Relaxed crystal structures

Li2PdPtH2 (Pmmm), relaxed in r2SCAN:
{"group": "Pmmm", "cell": {"a": 5.81, "b": 2.889, "c": 3.515}, "sites": [["Li", "2l", 0.2471, 0.5, 0.5], ["Pt", "1a", 0, 0, 0], ["Pd", "1b", 0.5, 0, 0], ["H", "1c", 0, 0, 0.5], ["H", "1d", 0.5, 0, 0.5]]}

Li2PdPtH2 (Cmmm), relaxed in r2SCAN:
{"group": "Cmmm", "cell": {"a": 5.802, "b": 7.028, "c": 2.899}, "sites": [["Li", "4f", 0.25, 0.25, 0.5], ["Pt", "2a", 0, 0, 0], ["Pd", "2b", 0.5, 0, 0], ["H", "4i", 0, 0.2451, 0]]}

Li2PdPtH2 (P4/mmm), relaxed in r2SCAN:
{"group": "P4/mmm", "cell": {"a": 2.898, "c": 7.031}, "sites": [["Li", "2h", 0.5, 0.5, 0.2433], ["Pt", "1a", 0, 0, 0], ["Pd", "1b", 0, 0, 0.5], ["H", "2g", 0, 0, 0.2461]]}
